Relaxed structures from a DFT study of a free-standing (011) film of 8 cation layers cut from polar orthorhombic (Pca21) Hf0.5Zr0.5O2; polar axis c, Hf and Zr in alternate planes, with 3 × (O replaced by NH) on each face per 37 Å² cell

They can include metastable forms, forms that only their symmetry keeps from distorting, and reference structures, such as a clean host or a free molecule. Many lattices were held, and may come from another functional. Learned potentials proposed many of the starting structures, and made any amorphous part.

A film (6 H, 8 Hf, 6 N, 26 O and 8 Zr atoms), relaxed in r2SCAN+rVV10:
54
Lattice="5.2481 0 0 0.0182 7.1418 0 0 0 30.4" pbc="T T F"
H 4.75 5.171 6.984
H 2.12 1.633 7.78
H 3.378 5.213 7.859
N 4.397 5.211 7.942
N 1.457 1.62 8.553
O 4.2 1.62 8.838
O 1.407 5.161 9.029
Zr 0.213 3.358 9.107
Hf 0.121 6.984 9.091
Hf 2.798 1.553 10.334
O 3.986 3.539 10.549
N 3.922 6.764 10.514
O 1.298 0.068 10.762
O 1.349 3.139 10.815
Zr 2.412 5.239 10.869
O 0.83 5.216 12.249
O 3.437 1.604 12.368
Zr 4.968 6.948 12.429
Hf 5.082 3.394 12.536
O 3.493 5.093 12.588
O 0.663 1.553 12.925
O 1.397 3.58 14.147
Zr 2.421 1.761 14.199
O 4.044 3.382 14.29
O 4.31 6.607 14.38
Hf 2.648 5.187 14.497
O 1.694 6.958 14.538
O 3.725 1.543 15.897
Hf 0.071 0.005 16.089
O 1.154 1.787 16.057
Zr 5.094 3.423 16.152
O 3.396 4.717 16.3
O 0.843 5.198 16.279
Hf 2.684 1.66 17.697
O 3.985 6.929 17.693
O 1.336 0.016 17.902
O 4.439 2.823 17.978
Zr 2.412 5.324 18.023
O 1.665 3.367 18.252
N 3.805 5.002 19.542
O 3.296 1.281 19.623
Zr 4.906 6.923 19.626
Hf 0.064 3.468 19.882
O 1.162 5.406 19.894
O 0.726 1.431 20.241
Hf 2.781 5.086 21.297
Zr 2.466 1.577 21.366
O 1.475 3.441 21.462
O 4.003 6.814 21.504
N 3.978 3.278 21.688
H 4.705 3.156 22.391
H 0.632 6.827 22.545
N 1.652 6.868 22.466
H 2.024 6.813 23.416

A film (6 H, 8 Hf, 6 N, 26 O and 8 Zr atoms), relaxed in r2SCAN+rVV10:
54
Lattice="5.2481 0 0 0.0182 7.1418 0 0 0 30.4" pbc="T T F"
H 4.87 5.144 6.999
H 3.493 1.634 7.855
H 3.488 5.194 7.852
N 4.505 5.193 7.952
N 4.226 1.616 8.561
O 1.489 1.61 8.792
O 1.525 5.154 9.005
Zr 0.333 3.333 9.111
Hf 0.222 6.981 9.072
Hf 2.914 1.547 10.339
N 4.084 6.79 10.507
O 4.201 3.441 10.58
O 1.459 0.01 10.769
O 1.568 3.215 10.826
Zr 2.502 5.25 10.865
O 0.992 5.225 12.322
O 3.535 1.543 12.378
Zr 5.097 6.956 12.433
Hf 5.236 3.403 12.555
O 3.647 5.076 12.551
O 0.791 1.552 12.879
Zr 2.536 1.722 14.196
O 1.529 3.545 14.154
O 4.171 3.368 14.281
Hf 2.747 5.176 14.435
O 4.37 6.639 14.361
O 1.759 6.933 14.535
O 3.786 1.545 15.909
O 1.209 1.766 16.046
Hf 0.145 7.134 16.087
Zr 5.165 3.409 16.183
O 3.441 4.711 16.265
O 0.872 5.194 16.294
Hf 2.721 1.651 17.691
O 4.029 6.92 17.684
O 1.381 0.008 17.901
O 4.466 2.822 17.99
Zr 2.458 5.316 17.993
O 1.69 3.36 18.216
N 3.833 4.997 19.531
O 3.32 1.264 19.618
Zr 4.938 6.913 19.62
Hf 0.094 3.47 19.881
O 1.193 5.394 19.879
O 0.752 1.43 20.231
Hf 2.808 5.083 21.284
Zr 2.49 1.573 21.357
O 1.503 3.436 21.461
O 4.036 6.802 21.499
N 4.007 3.274 21.675
H 4.727 3.15 22.384
H 0.656 6.822 22.531
N 1.676 6.864 22.452
H 2.049 6.803 23.401

A film (6 H, 8 Hf, 6 N, 26 O and 8 Zr atoms), relaxed in r2SCAN+rVV10:
54
Lattice="5.2481 0 0 0.0182 7.1418 0 0 0 30.9" pbc="T T F"
H 4.743 5.157 6.998
H 2.117 1.623 7.794
H 3.373 5.2 7.876
N 4.391 5.198 7.957
N 1.454 1.609 8.567
O 4.197 1.61 8.853
O 1.402 5.149 9.044
Zr 0.207 3.347 9.121
Hf 0.117 6.973 9.104
Hf 2.795 1.541 10.35
N 3.915 6.753 10.525
O 3.982 3.526 10.564
O 1.291 0.06 10.777
O 1.346 3.124 10.831
Zr 2.41 5.228 10.882
O 0.827 5.207 12.257
O 3.439 1.589 12.384
Zr 4.962 6.936 12.441
Hf 5.088 3.38 12.547
O 3.49 5.087 12.598
O 0.663 1.536 12.954
Zr 2.426 1.762 14.224
O 1.396 3.579 14.156
O 4.047 3.379 14.295
O 4.328 6.571 14.397
Hf 2.66 5.173 14.513
O 1.718 6.95 14.579
O 3.746 1.546 15.902
Hf 0.083 0.015 16.095
O 1.178 1.802 16.076
Zr 5.087 3.407 16.166
O 3.366 4.642 16.322
O 0.83 5.186 16.326
O 3.958 6.902 17.64
Hf 2.706 1.648 17.739
O 1.29 0.031 17.915
O 4.486 2.745 18.015
Zr 2.406 5.358 18.019
O 1.716 3.361 18.342
N 3.898 5.019 19.463
O 3.236 1.107 19.624
Zr 4.893 6.962 19.609
Hf 0.13 3.455 19.886
O 1.233 5.439 19.921
O 0.696 1.425 20.311
Hf 2.859 4.933 21.171
O 3.942 3.201 21.4
Zr 2.448 1.664 21.459
O 1.426 3.494 21.55
N 3.796 6.733 21.683
H 4.357 6.933 22.513
N 1.862 1.04 23.352
H 2.162 0.246 23.902
H 1.209 1.589 23.901

A film (6 H, 8 Hf, 6 N, 26 O and 8 Zr atoms), relaxed in r2SCAN+rVV10:
54
Lattice="5.2481 0 0 0.0182 7.1418 0 0 0 30.4" pbc="T T F"
H 4.792 5.173 6.998
H 3.415 1.47 7.858
H 3.413 5.209 7.857
N 4.43 5.18 7.954
N 4.145 1.489 8.566
O 1.412 1.516 8.786
O 1.457 5.156 8.995
Zr 0.14 3.297 9.075
Hf 0.256 6.941 9.099
Hf 2.832 1.566 10.333
N 4.03 3.449 10.538
O 4.088 6.759 10.524
O 1.432 3.141 10.792
O 1.458 7.093 10.799
Zr 2.439 5.072 10.852
O 0.871 5.137 12.251
O 3.469 1.397 12.372
Hf 5.093 3.366 12.425
Zr 5.087 6.913 12.531
O 3.531 5.192 12.558
O 0.717 1.568 12.874
Zr 2.458 1.739 14.176
O 4.047 3.353 14.186
O 1.423 3.551 14.207
O 4.371 6.546 14.422
O 1.695 6.918 14.424
Hf 2.691 5.155 14.472
O 3.817 1.526 15.858
O 1.232 1.75 16.028
Zr 5.159 3.401 16.033
Hf 0.161 7.128 16.106
O 3.471 4.653 16.258
O 0.939 5.177 16.289
Hf 2.799 1.64 17.681
O 4.077 6.859 17.674
O 1.425 0.021 17.856
O 4.567 2.831 17.937
Zr 2.436 5.313 17.991
O 1.813 3.313 18.243
O 3.886 4.997 19.459
O 3.369 1.203 19.576
Zr 5.034 6.895 19.633
Hf 0.163 3.446 19.796
N 1.242 5.324 19.851
O 0.822 1.441 20.221
Zr 2.547 1.546 21.343
O 3.977 3.228 21.279
Hf 2.726 5.039 21.255
O 4.083 6.704 21.439
N 1.549 3.381 21.894
H 0.639 3.341 22.352
N 1.759 6.809 22.462
H 0.743 6.764 22.576
H 2.158 6.768 23.402

A film (6 H, 8 Hf, 6 N, 26 O and 8 Zr atoms), relaxed in r2SCAN+rVV10:
54
Lattice="5.2481 0 0 0.0182 7.1418 0 0 0 29.4" pbc="T T F"
H 4.755 5.139 6.984
H 2.13 1.515 7.769
H 3.386 5.189 7.863
N 4.405 5.16 7.944
N 1.474 1.48 8.546
O 4.211 1.492 8.837
O 1.423 5.138 9.022
Zr 0.111 3.292 9.097
Hf 0.235 6.918 9.087
Hf 2.806 1.548 10.331
O 3.967 6.69 10.485
N 3.956 3.475 10.553
O 1.31 0.02 10.788
O 1.355 3.073 10.783
Zr 2.433 5.049 10.854
O 0.822 5.13 12.204
O 3.431 1.372 12.366
Hf 5.07 3.347 12.441
Zr 5.011 6.9 12.485
O 3.482 5.202 12.579
O 0.669 1.538 12.933
Zr 2.438 1.745 14.201
O 4.027 3.339 14.196
O 1.401 3.562 14.184
O 4.393 6.522 14.413
Hf 2.681 5.148 14.503
O 1.735 6.925 14.501
O 3.81 1.524 15.886
O 1.234 1.77 16.046
Zr 5.142 3.392 16.069
Hf 0.166 7.134 16.077
O 3.468 4.632 16.27
O 0.933 5.165 16.304
Hf 2.811 1.632 17.739
O 4.084 6.846 17.653
O 1.409 0.035 17.852
O 4.538 2.826 17.983
Zr 2.437 5.31 18.002
O 1.83 3.301 18.273
O 3.857 5.044 19.513
Zr 5.151 6.929 19.525
O 3.317 1.021 19.674
Hf 0.137 3.536 19.848
N 1.236 5.359 19.761
O 0.734 1.524 20.138
Zr 2.4 1.641 21.335
Hf 2.721 5.122 21.278
N 3.946 3.244 21.508
O 1.412 3.519 21.584
N 4.609 6.291 21.705
H 0.225 5.867 22.022
O 2.181 6.968 22.129
H 4.635 3.175 22.256
H 4.418 6.988 22.416

A film (6 H, 8 Hf, 6 N, 26 O and 8 Zr atoms), relaxed in r2SCAN+rVV10:
54
Lattice="5.2481 0 0 0.0182 7.1418 0 0 0 30.4" pbc="T T F"
H 4.64 5.082 6.977
H 2.001 1.481 7.745
N 4.3 5.12 7.94
H 3.28 5.152 7.87
N 1.38 1.44 8.55
O 4.111 1.49 8.82
Zr 5.236 3.27 9.116
O 1.306 5.108 9.053
Hf 0.124 6.886 9.084
Hf 2.713 1.491 10.313
O 3.819 6.668 10.426
N 3.848 3.454 10.596
O 1.164 0.009 10.8
O 1.262 2.982 10.79
Zr 2.303 5.007 10.883
O 0.567 5.028 12.098
O 3.476 1.409 12.363
Hf 5.06 3.129 12.427
Zr 4.881 6.803 12.477
O 3.141 5.539 12.615
O 0.694 1.399 13.035
O 3.976 3.433 14.116
O 1.367 3.584 14.139
Zr 2.45 1.782 14.22
O 4.545 6.358 14.463
Hf 2.673 5.168 14.597
O 1.903 6.994 14.726
O 3.936 1.542 15.801
Zr 5.181 3.432 15.992
Hf 0.239 0.029 16.119
O 1.335 1.865 16.082
O 3.499 4.562 16.335
O 1.017 5.154 16.324
Hf 2.9 1.667 17.683
O 4.136 6.859 17.655
O 1.487 0.051 17.859
O 4.686 2.804 17.931
Zr 2.503 5.33 18.042
O 1.943 3.308 18.37
O 3.982 5.006 19.469
O 3.434 1.183 19.575
Zr 5.111 6.911 19.635
Hf 0.263 3.452 19.808
N 1.329 5.354 19.874
O 0.891 1.44 20.256
Zr 2.629 1.55 21.349
O 4.056 3.224 21.282
Hf 2.819 5.045 21.27
O 4.171 6.709 21.448
N 1.627 3.392 21.893
H 0.722 3.348 22.36
N 1.856 6.816 22.485
H 0.84 6.77 22.598
H 2.256 6.777 23.423
